Relaxed surfaces of Na2B4N5H (Pnma)

Miller indices refer to the conventional cell with roughly a = 4.4 Å, b = 4.3 Å, c = 27.9 Å. A slab's termination, or an adsorbate's site, needn't be the most stable one. Unless it was free, the lattice is the bulk crystal's, which may come from another functional.

A (011) slab (48 B, 12 H, 60 N and 24 Na atoms), relaxed in r2SCAN with the first 48 atoms held:
144
Lattice="4.4117 0 0 0 28.2211 0 0 0 26.1095" pbc="T T F"
Na 4.347 11.435 11.619
Na 2.27 25.546 11.619
Na 1.295 14.039 12.016
Na 0.911 28.15 12.016
N 3.274 1.063 12.189
H 2.286 1.346 12.232
N 3.343 15.174 12.189
H 4.332 15.456 12.232
B 3.918 2.35 12.386
N 0.924 2.434 12.398
N 1.282 16.544 12.398
B 2.7 16.46 12.386
N 3.104 3.624 12.58
B 1.612 3.651 12.584
N 3.514 17.734 12.58
B 0.594 17.762 12.584
N 0.89 4.903 12.775
B 3.838 4.871 12.77
N 1.316 19.013 12.775
B 2.78 18.982 12.77
B 1.631 6.128 12.962
N 3.096 6.107 12.959
B 0.575 20.239 12.962
N 3.521 20.218 12.959
B 3.837 7.34 13.147
B 2.781 21.45 13.147
N 0.89 7.361 13.15
N 1.316 21.472 13.15
B 1.632 8.597 13.339
N 3.096 8.566 13.334
B 0.574 22.708 13.339
N 3.522 22.676 13.334
N 0.898 9.844 13.529
B 3.818 9.817 13.525
B 2.8 23.928 13.525
N 1.308 23.955 13.529
N 3.13 11.035 13.711
B 1.712 11.118 13.724
N 3.488 25.145 13.711
B 0.494 25.229 13.724
H 0.08 12.123 13.877
N 1.068 12.405 13.92
H 2.126 26.233 13.877
N 1.138 26.516 13.92
Na 3.117 13.539 14.093
Na 3.501 27.65 14.093
Na 2.141 2.033 14.491
Na 0.064 16.144 14.491
Na 0.579 1.872 6.512
Na 1.627 15.983 6.512
N 3.043 1.776 7.867
Na 4.09 13.384 7.853
N 3.574 15.887 7.867
Na 2.527 27.494 7.853
H 2.037 1.941 7.992
H 0.169 16.051 7.992
B 3.63 3.104 8.194
B 2.987 17.214 8.194
N 0.632 3.163 8.324
N 1.573 17.274 8.324
B 1.344 4.386 8.378
N 2.828 4.36 8.406
B 0.862 18.496 8.378
N 3.79 18.47 8.406
B 3.57 5.621 8.524
N 0.623 5.656 8.486
B 3.048 19.731 8.524
N 1.583 19.766 8.486
B 1.366 6.893 8.641
B 0.839 21.003 8.641
N 2.834 6.875 8.651
N 3.784 20.985 8.651
N 0.633 8.139 8.782
B 3.577 8.125 8.795
N 1.573 22.249 8.782
B 3.041 22.235 8.795
B 1.379 9.387 8.949
N 2.845 9.366 8.933
B 0.827 23.498 8.949
N 3.773 23.477 8.933
B 3.574 10.648 9.045
B 3.044 24.759 9.045
N 0.649 10.632 9.143
N 2.875 11.876 9.137
N 1.557 24.742 9.143
N 3.743 25.986 9.137
B 1.468 11.888 9.377
B 0.738 25.999 9.377
Na 3.929 0.449 9.815
Na 2.688 14.56 9.815
H 4.274 12.916 9.938
N 0.869 13.102 9.9
H 2.343 27.027 9.938
N 1.337 27.213 9.9
Na 1.99 2.709 10.264
Na 0.216 16.82 10.264
Na 4.195 10.759 15.845
Na 2.422 24.87 15.845
N 3.075 0.366 16.209
H 2.068 0.552 16.172
N 3.543 14.476 16.209
H 0.138 14.662 16.172
Na 1.723 13.019 16.294
Na 0.483 27.13 16.294
B 3.674 1.58 16.732
B 2.943 15.69 16.732
N 0.669 1.593 16.973
N 2.855 2.836 16.966
N 1.537 15.703 16.973
N 3.762 16.947 16.966
B 1.368 2.82 17.065
B 0.838 16.93 17.065
N 0.639 4.102 17.176
B 3.585 4.081 17.161
N 1.567 18.213 17.176
B 3.033 18.192 17.161
B 1.371 5.343 17.315
N 2.839 5.33 17.328
N 3.779 19.44 17.328
B 0.835 19.454 17.315
N 0.628 6.594 17.458
B 3.572 6.575 17.468
N 1.578 20.704 17.458
B 3.045 20.686 17.468
B 1.364 7.848 17.586
N 2.829 7.812 17.624
N 3.788 21.923 17.624
B 0.842 21.958 17.586
N 0.622 9.108 17.704
B 3.549 9.082 17.732
N 1.584 23.219 17.704
B 3.068 23.193 17.732
N 2.838 10.305 17.786
N 3.779 24.416 17.786
B 1.424 10.365 17.915
B 0.782 24.475 17.915
H 4.243 11.527 18.117
H 2.375 25.638 18.117
N 0.837 11.692 18.242
N 1.369 25.802 18.242
Na 1.884 0.084 18.257
Na 0.321 14.195 18.257
Na 2.784 11.596 19.597
Na 3.833 25.707 19.597

A (001) slab (16 B, 4 H, 20 N and 8 Na atoms), relaxed in r2SCAN:
48
Lattice="4.2575 0 0 0 4.4117 0 0 0 42.5373" pbc="T T F"
Na 3.193 1.398 7.612
N 3.193 3.375 8.577
H 3.193 4.352 8.884
Na 1.064 4.296 9.761
N 3.193 1.29 9.948
B 3.193 2.71 9.867
B 3.193 0.597 11.177
N 3.193 3.519 11.153
N 3.193 1.32 12.442
B 3.193 2.782 12.413
B 3.193 0.578 13.682
N 3.193 3.525 13.662
N 3.193 1.319 14.929
B 3.193 2.784 14.909
N 3.193 3.525 16.149
B 3.193 0.577 16.18
N 3.193 1.311 17.442
B 3.193 2.803 17.414
N 3.193 3.491 18.646
B 3.193 0.497 18.731
Na 1.064 2.275 18.725
H 3.193 2.129 19.747
N 3.193 1.14 20.032
Na 3.193 3.502 21.18
Na 1.064 0.91 21.357
N 1.064 3.271 22.505
H 1.064 2.283 22.791
Na 3.193 2.137 23.813
B 1.064 3.915 23.807
N 1.064 0.921 23.891
B 1.064 1.609 25.123
N 1.064 3.1 25.096
N 1.064 0.886 26.389
B 1.064 3.835 26.357
B 1.064 1.628 27.628
N 1.064 3.093 27.608
N 1.064 0.887 28.875
B 1.064 3.833 28.855
B 1.064 1.63 30.124
N 1.064 3.092 30.095
N 1.064 0.893 31.385
B 1.064 3.815 31.36
N 1.064 3.121 32.589
B 1.064 1.702 32.67
Na 3.193 0.116 32.777
H 1.064 0.059 33.653
N 1.064 1.036 33.96
Na 1.064 3.014 34.926

A (113) slab (64 B, 16 H, 80 N and 32 Na atoms), relaxed in r2SCAN with the first 70 atoms held:
192
Lattice="6.131 0 0 2.7383 29.373 0 0 0 26.4068" pbc="T T F"
N 7.356 19.537 11.233
B 6.861 20.856 11.164
N 5.724 15.435 11.338
N 1.34 0.734 11.384
B 6.188 14.059 11.356
N 7.183 11.306 11.46
H 3.644 3.587 11.551
B 1.585 9.967 11.561
Na 3.431 13.962 11.637
N 5.794 25.9 11.741
B 5.274 27.259 11.661
B 3.159 5.948 11.836
N 2.639 7.307 11.756
H 2.051 0.248 11.946
Na 5.002 19.246 11.86
B 6.848 23.24 11.936
N 7.381 21.901 12.037
N 4.355 3.1 12.113
B 2.245 19.148 12.141
N 2.709 17.772 12.159
B 1.572 12.352 12.333
N 7.208 13.671 12.264
N 2.64 9.669 12.534
N 5.769 28.28 12.5
B 3.173 8.324 12.632
B 6.847 25.612 12.717
N 4.232 5.598 12.811
N 7.381 24.263 12.815
B 4.818 4.197 12.945
H 3.42 17.829 12.9
Na 7.198 16.08 13.048
B 2.303 21.553 12.992
Na 5.829 1.565 13.105
N 2.831 20.195 13.082
Na 2.062 4.108 13.229
Na 3.415 28.141 13.177
Na 3.04 1.31 13.302
N 2.645 12.054 13.325
B 3.174 10.696 13.415
Na 4.409 16.168 13.358
H 2.057 14.42 13.507
B 6.789 28.052 13.462
N 4.227 7.985 13.592
N 7.375 26.651 13.596
B 4.761 6.637 13.69
B 2.304 23.925 13.774
N 5.839 3.969 13.907
N 2.837 22.58 13.873
N 4.4 18.578 14.142
B 3.905 19.897 14.074
N 2.768 14.477 14.248
B 3.231 13.101 14.265
N 7.252 29.148 14.294
N 4.227 10.348 14.37
H 0.688 2.628 14.461
B 4.76 9.009 14.471
Na 6.606 13.003 14.547
B 8.448 26.301 14.571
B 6.334 4.989 14.746
N 5.814 6.349 14.665
N 2.837 24.941 14.651
Na 2.046 18.287 14.769
B 3.891 22.282 14.846
N 4.425 20.943 14.947
H 7.963 28.662 14.856
N 1.399 2.142 15.023
N 5.883 16.813 15.068
B 5.42 18.189 15.051
B 4.747 11.393 15.243
N 4.251 12.712 15.174
N 2.319 13.807 7.547
H 1.816 16.409 7.534
Na 4.079 18.08 7.572
H 2.632 1.985 7.73
N 7.219 28.724 7.748
B 4.023 0.586 7.824
B 3.021 12.767 7.941
N 2.736 24.487 7.948
Na 2.438 7.951 8.015
N 3.561 1.836 8.122
Na 3.419 4.483 8.104
N 4.029 9.498 8.136
B 2.534 25.772 8.127
B 4.886 8.369 8.207
Na 6.384 14.404 8.217
B 2.974 14.92 8.329
N 2.492 16.302 8.291
H 0.434 4.508 8.446
N 6.352 8.503 8.438
N 3.931 20.438 8.354
N 4.772 6.862 8.473
B 3.955 21.74 8.51
N 3.987 12.083 8.632
B 4.56 10.671 8.692
N 2.729 26.966 8.744
B 8.22 28.348 8.711
B 6.109 7.135 8.941
Na 7.79 19.933 8.904
B 3.742 24.258 8.932
N 4.312 22.905 9.086
N 1.046 4.157 9.183
N 4.073 14.582 9.223
N 5.444 18.709 9.349
B 5.066 20.068 9.301
B 4.541 13.252 9.437
B 6.517 9.417 9.516
N 5.782 10.657 9.532
B 3.745 26.631 9.788
N 8.571 29.222 9.753
N 0.992 6.601 9.916
N 4.27 25.254 9.856
Na 5.754 2.147 10.02
B 1.556 5.218 10.014
H 6.211 18.727 10.039
Na 3.938 16.915 10.143
B 5.325 22.533 10.095
Na 2.395 2.547 10.212
N 5.753 21.141 10.159
Na 6.273 29.118 10.228
Na 7.297 16.995 10.337
Na 5.107 5.301 10.435
N 5.597 13.002 10.427
B 6.171 11.653 10.477
H 5.115 15.382 10.514
N 1.186 8.981 10.635
B 3.543 29.028 10.603
N 4.203 27.623 10.7
B 1.615 7.609 10.771
B 5.287 24.909 10.845
N 2.631 4.961 10.945
N 5.819 23.549 10.953
N 5.789 8.699 15.454
N 2.846 27.288 15.461
B 6.321 7.339 15.562
B 3.861 24.639 15.636
N 1.274 4.625 15.707
B 1.934 3.221 15.804
N 4.29 23.268 15.772
H 6.493 16.866 15.892
B 5.436 20.596 15.93
N 6.01 19.247 15.98
Na 6.501 26.948 15.972
Na 4.31 15.254 16.069
Na 0.343 0.328 16.195
Na 5.335 3.131 16.179
N 5.854 11.108 16.248
B 6.283 9.716 16.312
Na 1.539 15.334 16.263
Na 3.115 0.729 16.387
H 5.397 13.522 16.367
B 3.921 27.031 16.393
N 4.485 25.648 16.491
B 1.732 5.618 16.619
N 1.207 6.995 16.551
N 3.036 3.027 16.654
N 5.826 21.592 16.875
B 5.091 22.832 16.89
B 7.066 18.997 16.97
B 6.542 12.181 17.106
N 6.163 13.54 17.058
N 7.534 17.666 17.184
N 4.431 28.091 17.224
N 1.165 9.344 17.321
B 1.735 7.991 17.474
Na 3.817 12.316 17.503
B 5.499 25.114 17.466
B 3.387 3.901 17.695
N 2.747 5.283 17.663
B 7.048 21.578 17.715
N 7.621 20.165 17.775
B 1.522 10.509 17.897
N 6.836 25.387 17.934
N 5.255 23.745 17.969
H 5.043 27.74 17.961
N 1.545 11.811 18.052
N 2.985 15.947 18.116
B 2.502 17.329 18.078
Na 5.224 17.845 18.19
B 6.722 23.88 18.2
N 5.308 1.039 18.285
B 2.942 6.477 18.28
N 7.579 22.751 18.271
Na 8.188 27.766 18.303
Na 3.039 24.298 18.392
N 2.741 7.762 18.459
B 2.456 19.482 18.466
B 4.846 2.29 18.583
H 0.107 0.89 18.676
N 4.389 3.524 18.659
Na 1.398 14.168 18.835
H 3.661 15.84 18.873
N 3.158 18.442 18.86

A (113) slab (64 B, 16 H, 80 N and 32 Na atoms), relaxed in r2SCAN with the first 71 atoms held:
192
Lattice="6.131 0 0 2.7383 29.373 0 0 0 26.3866" pbc="T T F"
N 2.664 4.928 11.049
B 6.861 20.856 11.216
N 7.356 19.537 11.285
N 1.34 0.734 11.436
B 6.188 14.059 11.408
N 5.724 15.435 11.391
N 7.183 11.306 11.512
H 3.644 3.587 11.603
B 1.585 9.967 11.613
Na 3.431 13.962 11.69
B 5.274 27.259 11.713
N 2.639 7.307 11.808
N 5.794 25.9 11.794
B 3.159 5.948 11.888
Na 5.002 19.246 11.912
H 2.051 0.248 11.998
B 6.848 23.24 11.988
N 7.381 21.901 12.089
N 4.355 3.1 12.165
N 2.709 17.772 12.211
B 2.245 19.148 12.194
N 7.208 13.671 12.317
B 1.572 12.352 12.385
N 2.64 9.669 12.586
N 5.769 28.28 12.552
B 3.173 8.324 12.685
B 6.847 25.612 12.769
N 4.232 5.598 12.863
N 7.381 24.263 12.867
B 4.818 4.197 12.997
H 3.42 17.829 12.952
B 2.303 21.553 13.044
Na 7.198 16.08 13.101
N 2.831 20.195 13.134
Na 5.829 1.565 13.157
Na 3.415 28.141 13.229
Na 2.062 4.108 13.282
Na 3.04 1.31 13.354
N 2.645 12.054 13.377
Na 4.409 16.168 13.411
B 3.174 10.696 13.467
B 6.789 28.052 13.514
N 4.227 7.985 13.644
H 2.057 14.42 13.559
N 7.375 26.651 13.648
B 4.761 6.637 13.742
B 2.304 23.925 13.827
N 2.837 22.58 13.925
N 5.839 3.969 13.959
B 3.905 19.897 14.126
N 4.4 18.578 14.195
B 3.231 13.101 14.318
N 2.768 14.477 14.3
N 7.252 29.148 14.346
N 4.227 10.348 14.422
H 0.688 2.628 14.513
B 4.76 9.009 14.523
Na 6.606 13.003 14.599
B 8.448 26.301 14.623
N 5.814 6.349 14.718
N 2.837 24.941 14.703
B 6.334 4.989 14.798
Na 2.046 18.287 14.822
B 3.891 22.282 14.898
H 7.963 28.662 14.908
N 4.425 20.943 14.999
N 1.399 2.142 15.075
N 5.883 16.813 15.121
B 5.42 18.189 15.103
N 4.251 12.712 15.226
B 4.747 11.393 15.295
H 3.238 2.217 7.39
Na 2.014 10.229 7.461
Na 4.148 18.119 7.527
N 2.294 13.777 7.582
H 1.843 16.445 7.586
B 3.829 0.301 7.685
Na 0.702 0.969 7.691
N 7.299 28.583 7.684
N 2.999 1.351 7.859
N 4.196 9.526 8.014
B 3.107 12.825 7.967
B 5.11 8.419 8.109
N 2.652 24.439 8.077
Na 2.81 7.383 8.267
Na 6.407 14.699 8.27
B 2.451 25.715 8.258
N 5.006 6.972 8.402
N 6.611 8.589 8.357
B 2.962 14.914 8.384
N 2.458 16.269 8.38
N 3.904 20.428 8.435
H 6.525 4.472 8.603
B 4.7 10.709 8.626
N 4.072 12.081 8.6
B 3.919 21.725 8.596
B 8.269 28.293 8.722
B 6.324 7.19 8.884
Na 7.753 19.877 8.901
N 2.682 26.916 8.859
B 3.695 24.226 9.041
N 4.28 22.892 9.173
N 4.071 14.56 9.258
N 0.899 4.107 9.41
N 5.416 18.704 9.434
B 5.043 20.062 9.376
B 6.627 9.437 9.521
N 5.911 10.692 9.478
B 4.595 13.263 9.458
N 8.719 29.293 9.611
N 1.137 6.612 9.873
N 4.241 25.236 9.941
B 3.732 26.605 9.874
Na 2.525 2.609 10.084
B 1.578 5.165 10.109
H 6.195 18.735 10.11
Na 4.971 5.304 10.219
Na 3.921 16.954 10.174
N 5.744 21.138 10.221
B 5.313 22.524 10.164
Na 7.294 17.045 10.435
Na 6.446 29.159 10.43
Na 5.918 2.263 10.5
B 6.222 11.673 10.497
N 5.625 12.999 10.453
H 5.108 15.402 10.574
B 3.613 29.047 10.593
N 1.203 8.979 10.673
N 4.211 27.635 10.728
B 1.667 7.61 10.797
B 5.281 24.9 10.917
N 5.812 23.546 11.011
N 2.867 27.315 15.446
N 5.795 8.712 15.488
B 6.327 7.353 15.6
N 1.283 4.64 15.74
B 3.897 24.674 15.684
N 4.379 23.287 15.779
B 1.912 3.207 15.892
H 6.515 16.838 15.925
B 5.417 20.559 15.993
Na 5.22 2.95 16.115
N 5.971 19.206 16.061
Na 6.529 27.489 16.112
Na 0.373 0.317 16.314
B 6.291 9.735 16.343
N 5.855 11.121 16.281
Na 1.584 15.286 16.306
Na 4.4 15.42 16.311
H 5.371 13.538 16.383
B 3.907 27.068 16.419
N 4.473 25.686 16.523
B 1.747 5.653 16.628
N 1.229 7.032 16.562
N 2.968 3.027 16.81
B 5.318 22.918 16.794
N 5.827 21.546 16.973
B 6.518 12.203 17.147
N 6.13 13.56 17.086
N 7.683 17.605 17.098
B 6.96 18.808 17.069
N 1.188 9.38 17.331
N 4.362 28.086 17.326
B 1.785 8.039 17.461
B 5.613 25.418 17.484
Na 2.98 0.831 17.592
N 2.79 5.368 17.634
Na 3.761 12.479 17.555
B 3.428 4.004 17.711
N 5.829 23.934 17.676
B 1.527 10.543 17.924
B 6.87 21.285 17.995
H 5.042 27.653 17.97
N 1.517 11.843 18.099
B 2.495 17.21 18.136
N 6.47 26.28 18.114
B 3.031 6.561 18.227
N 2.938 15.843 18.23
N 7.211 19.852 18.158
N 5.378 1.306 18.336
N 2.838 7.848 18.404
B 6.79 23.349 18.438
B 5.02 2.571 18.634
N 4.554 3.803 18.582
Na 8.572 26.923 18.561
B 2.09 19.202 18.829
Na 4.867 19.575 18.832
N 7.442 22.275 18.836
Na 7.4 14.196 18.931
H 5.94 0.769 18.982
H 3.611 15.779 18.992
N 2.98 18.297 19.134

A (012) slab (48 B, 12 H, 60 N and 24 Na atoms), relaxed in r2SCAN with the first 70 atoms held:
144
Lattice="4.4117 0 0 0 29.1686 0 0 0 29.0193" pbc="T T F"
N 0.89 8.209 11.641
B 3.837 8.189 11.634
N 3.343 16.079 11.817
H 4.332 16.352 11.9
B 1.632 9.405 12.006
N 3.096 9.375 11.997
Na 2.141 2.744 12.198
B 2.7 17.324 12.197
N 1.282 17.405 12.222
N 0.898 10.612 12.374
B 3.818 10.586 12.366
B 0.594 18.583 12.581
N 3.514 18.556 12.573
N 3.13 11.764 12.726
Na 2.27 26.425 12.749
B 1.712 11.845 12.75
B 2.78 19.763 12.942
H 0.08 12.816 13.047
N 1.316 19.794 12.951
N 1.068 13.09 13.13
B 0.575 20.98 13.313
N 3.521 20.959 13.307
Na 3.117 14.187 13.465
Na 0.911 28.944 13.518
N 1.316 22.172 13.677
B 2.781 22.152 13.671
N 3.274 0.873 13.853
H 2.286 1.147 13.936
N 3.522 23.338 14.033
B 0.574 23.368 14.042
B 3.918 2.118 14.233
Na 0.064 16.707 14.234
N 0.924 2.199 14.258
B 2.8 24.549 14.402
N 1.308 24.575 14.41
B 1.612 3.377 14.617
N 3.104 3.351 14.609
Na 4.347 11.219 14.785
N 3.488 25.727 14.762
B 0.494 25.808 14.786
N 0.89 4.588 14.987
B 3.838 4.558 14.978
H 2.126 26.779 15.083
N 1.138 27.053 15.166
B 1.631 5.774 15.349
N 3.096 5.754 15.343
Na 3.501 28.15 15.501
Na 1.295 13.739 15.554
B 3.837 6.946 15.707
N 0.89 6.966 15.713
N 3.343 14.836 15.889
H 4.332 15.11 15.972
N 3.096 8.132 16.069
B 1.632 8.162 16.078
Na 2.141 1.501 16.27
B 2.7 16.081 16.269
N 1.282 16.162 16.294
B 3.818 9.343 16.438
N 0.898 9.369 16.446
N 3.514 17.314 16.645
B 0.594 17.34 16.653
N 3.13 10.521 16.798
B 1.712 10.602 16.822
Na 2.27 25.182 16.821
B 2.78 18.52 17.014
N 1.316 18.551 17.023
H 0.08 11.573 17.119
N 1.068 11.847 17.202
B 0.575 19.737 17.385
N 3.521 19.716 17.379
Na 1.637 17.096 6.83
N 3.623 17.647 7.7
H 0.193 17.915 7.825
B 2.974 18.863 8.144
Na 0.775 2.411 8.248
N 1.557 18.9 8.299
B 0.845 20.093 8.544
N 3.775 20.082 8.553
N 1.576 21.325 8.866
B 3.043 21.289 8.876
B 0.842 22.519 9.188
N 3.787 22.508 9.195
Na 2.57 28.929 9.273
N 1.586 23.732 9.504
B 3.052 23.715 9.513
N 3.259 2.158 9.568
H 2.256 2.332 9.73
B 0.849 24.935 9.842
N 3.795 24.92 9.831
Na 0.082 17.943 10.035
B 3.867 3.385 10.112
B 3.077 26.164 10.128
N 0.874 3.434 10.228
N 1.589 26.136 10.212
N 3.782 27.357 10.417
B 1.59 4.613 10.511
N 3.073 4.587 10.554
B 0.779 27.336 10.634
Na 4.255 12.55 10.826
N 0.873 5.842 10.868
B 3.821 5.79 10.898
B 1.623 7.01 11.259
N 3.089 7.003 11.259
H 2.399 28.23 11.328
N 1.401 28.454 11.312
Na 3.955 0.596 11.392
Na 1.36 15.187 11.385
Na 3.051 12.739 17.634
Na 0.456 27.33 17.627
N 3.011 28.641 17.708
H 2.013 28.865 17.691
N 1.323 20.923 17.761
B 2.789 20.915 17.761
B 0.591 22.135 18.122
Na 0.157 15.375 18.193
N 3.538 22.084 18.152
B 3.633 0.59 18.385
N 1.339 23.339 18.465
B 2.822 23.312 18.508
N 0.63 0.568 18.602
N 2.823 1.79 18.807
N 3.538 24.492 18.791
B 1.335 1.762 18.891
B 0.544 24.541 18.907
Na 4.33 9.983 18.984
N 0.617 3.006 19.189
B 3.563 2.991 19.177
H 2.156 25.594 19.289
B 1.359 4.211 19.507
N 2.826 4.194 19.516
N 1.153 25.768 19.452
Na 1.842 28.165 19.746
N 0.625 5.418 19.825
B 3.57 5.406 19.831
B 1.369 6.637 20.144
N 2.835 6.6 20.153
N 0.637 7.844 20.466
B 3.567 7.832 20.475
N 2.855 9.026 20.72
Na 3.637 25.514 20.772
B 1.438 9.062 20.875
H 4.219 10.01 21.194
N 0.789 10.279 21.319
Na 2.775 10.829 22.189

A (012) slab (80 B, 20 H, 100 N and 40 Na atoms), relaxed in r2SCAN with the first 70 atoms held:
240
Lattice="4.4117 0 0 0 29.1686 0 0 0 37.1634" pbc="T T F"
B 3.837 6.946 15.707
N 0.89 6.966 15.713
N 3.343 14.836 15.889
H 4.332 15.11 15.972
N 3.096 8.132 16.069
B 1.632 8.162 16.078
Na 2.141 1.501 16.27
B 2.7 16.081 16.269
N 1.282 16.162 16.294
B 3.818 9.343 16.438
N 0.898 9.369 16.446
N 3.514 17.314 16.645
B 0.594 17.34 16.653
N 3.13 10.521 16.798
B 1.712 10.602 16.822
Na 2.27 25.182 16.821
B 2.78 18.52 17.014
N 1.316 18.551 17.023
H 0.08 11.573 17.119
N 1.068 11.847 17.202
B 0.575 19.737 17.385
N 3.521 19.716 17.379
Na 3.117 12.944 17.537
Na 0.911 27.701 17.59
N 1.316 20.929 17.749
B 2.781 20.909 17.743
N 3.274 28.799 17.925
H 2.286 29.072 18.008
B 0.574 22.125 18.114
N 3.522 22.095 18.105
B 3.918 0.875 18.305
N 0.924 0.956 18.33
Na 0.064 15.464 18.306
N 1.308 23.332 18.482
B 2.8 23.306 18.474
B 1.612 2.134 18.689
N 3.104 2.108 18.681
N 3.488 24.484 18.834
Na 4.347 9.976 18.857
B 0.494 24.565 18.858
B 3.838 3.315 19.05
N 0.89 3.345 19.059
H 2.126 25.536 19.155
N 1.138 25.81 19.238
B 1.631 4.531 19.421
N 3.096 4.511 19.415
Na 1.295 12.496 19.626
Na 3.501 26.907 19.573
N 0.89 5.724 19.785
B 3.837 5.703 19.779
N 3.343 13.593 19.961
H 4.332 13.867 20.045
B 1.632 6.92 20.15
N 3.096 6.889 20.141
Na 2.141 0.258 20.342
B 2.7 14.838 20.341
N 1.282 14.919 20.366
N 0.898 8.126 20.518
B 3.818 8.1 20.51
B 0.594 16.097 20.725
N 3.514 16.071 20.717
N 3.13 9.278 20.87
B 1.712 9.359 20.894
Na 2.27 23.939 20.893
N 1.316 17.308 21.095
B 2.78 17.278 21.086
H 0.08 10.331 21.191
N 1.068 10.604 21.274
B 0.575 18.494 21.457
N 3.521 18.474 21.451
Na 1.687 17.115 6.758
N 3.664 17.664 7.649
H 0.235 17.943 7.733
B 3.018 18.908 8.026
Na 0.632 2.377 8.238
N 1.602 18.96 8.16
B 0.889 20.158 8.348
N 3.819 20.149 8.361
N 1.621 21.409 8.614
B 3.086 21.366 8.629
B 0.886 22.605 8.911
N 3.831 22.598 8.914
N 1.629 23.824 9.224
B 3.096 23.799 9.235
Na 2.519 28.889 9.271
N 3.114 2.062 9.558
B 0.892 25.012 9.602
N 3.838 25 9.583
H 2.11 2.22 9.721
Na 0.202 18.021 9.916
N 1.631 26.197 10.04
B 3.12 26.213 9.971
B 3.711 3.277 10.134
N 0.716 3.31 10.275
N 3.819 27.369 10.399
B 1.431 4.496 10.546
N 2.914 4.473 10.575
B 0.817 27.336 10.611
N 0.712 5.73 10.874
B 3.659 5.681 10.903
Na 4.069 12.658 10.852
B 1.459 6.911 11.234
N 2.925 6.899 11.237
Na 3.991 0.555 11.416
H 2.43 28.216 11.366
N 1.425 28.392 11.393
Na 1.353 15.183 11.494
N 0.727 8.122 11.581
B 3.672 8.092 11.579
B 1.475 9.319 11.931
N 2.94 9.297 11.912
H 4.335 16.36 12.032
N 3.36 16.044 12.066
N 1.294 17.442 12.112
Na 1.987 2.524 12.166
B 2.712 17.343 12.183
N 0.749 10.542 12.28
B 3.67 10.507 12.278
B 0.6 18.625 12.443
N 3.524 18.595 12.46
Na 2.545 26.35 12.513
N 2.987 11.688 12.645
B 1.57 11.778 12.646
N 1.323 19.838 12.804
B 2.787 19.81 12.794
H 4.378 12.814 12.993
N 0.963 13.053 12.988
B 0.582 21.024 13.167
N 3.529 21.005 13.159
Na 3.036 14.22 13.541
N 1.322 22.21 13.548
B 2.788 22.191 13.543
Na 0.966 28.844 13.665
N 3.319 0.869 13.878
H 2.324 1.113 13.932
B 0.581 23.399 13.94
N 3.528 23.368 13.933
Na 0.058 16.848 14.223
B 3.936 2.122 14.25
N 0.944 2.199 14.279
N 1.315 24.594 14.336
B 2.803 24.572 14.331
B 1.632 3.381 14.611
N 3.119 3.356 14.612
Na 4.273 11.155 14.731
N 3.496 25.747 14.69
B 0.506 25.811 14.766
N 0.901 4.596 14.971
B 3.849 4.561 14.968
H 2.13 26.749 15.107
B 1.637 5.775 15.34
N 3.102 5.759 15.335
N 1.147 27.006 15.27
Na 3.493 28.117 15.526
Na 1.26 13.737 15.581
Na 3.151 11.703 21.582
Na 0.919 26.491 21.638
N 1.31 19.681 21.828
B 2.775 19.665 21.823
N 3.265 27.603 21.893
H 2.281 27.86 22.056
N 3.511 20.844 22.192
B 0.562 20.879 22.195
Na 0.139 14.285 22.432
B 3.906 28.798 22.398
N 0.915 28.861 22.473
N 1.292 22.084 22.552
B 2.78 22.059 22.553
N 3.096 0.846 22.827
B 1.608 0.868 22.832
Na 4.354 8.592 22.941
N 3.468 23.241 22.885
B 0.475 23.318 22.913
B 3.831 2.041 23.223
N 0.884 2.072 23.231
H 2.087 24.327 23.231
N 1.093 24.571 23.286
Na 3.445 25.765 23.499
B 1.624 3.249 23.62
N 3.089 3.23 23.615
Na 1.376 11.22 23.622
N 0.883 4.435 24.004
B 3.83 4.416 23.996
N 3.449 12.387 24.175
H 0.034 12.626 24.171
B 1.625 5.63 24.369
N 3.089 5.602 24.359
B 2.841 13.663 24.517
N 1.425 13.752 24.519
Na 1.867 28.259 24.65
N 0.888 6.845 24.703
B 3.812 6.815 24.72
B 0.741 14.933 24.885
N 3.662 14.898 24.883
B 1.699 8.097 24.98
Na 2.424 22.916 24.997
N 3.117 7.998 25.051
H 0.077 9.08 25.131
N 1.052 9.396 25.097
B 2.936 16.121 25.232
N 1.472 16.143 25.252
B 0.74 17.348 25.585
N 3.685 17.318 25.583
Na 3.058 10.257 25.67
Na 0.421 24.885 25.747
N 2.987 26.216 25.77
H 1.982 26.393 25.798
N 1.487 18.541 25.926
B 2.953 18.529 25.929
Na 0.343 12.782 26.311
N 3.7 19.71 26.289
B 0.752 19.759 26.26
B 2.98 20.944 26.618
N 1.498 20.967 26.588
B 3.594 27.273 26.552
N 0.592 27.24 26.764
N 3.696 22.13 26.889
B 0.701 22.163 27.029
N 2.781 28.412 27.123
Na 4.209 7.419 27.247
B 1.292 28.396 27.192
H 2.302 23.22 27.442
N 0.574 0.44 27.581
B 3.519 0.428 27.562
N 1.298 23.378 27.606
B 1.316 1.641 27.928
N 2.782 1.616 27.939
Na 1.892 25.72 27.892
N 0.581 2.842 28.249
B 3.526 2.835 28.252
N 2.791 4.031 28.55
B 1.326 4.074 28.534
N 0.593 5.291 28.802
B 3.523 5.282 28.815
Na 3.78 23.063 28.925
N 2.81 6.48 29.003
B 1.394 6.532 29.138
H 4.177 7.497 29.431
N 0.747 7.776 29.515
Na 2.725 8.325 30.406
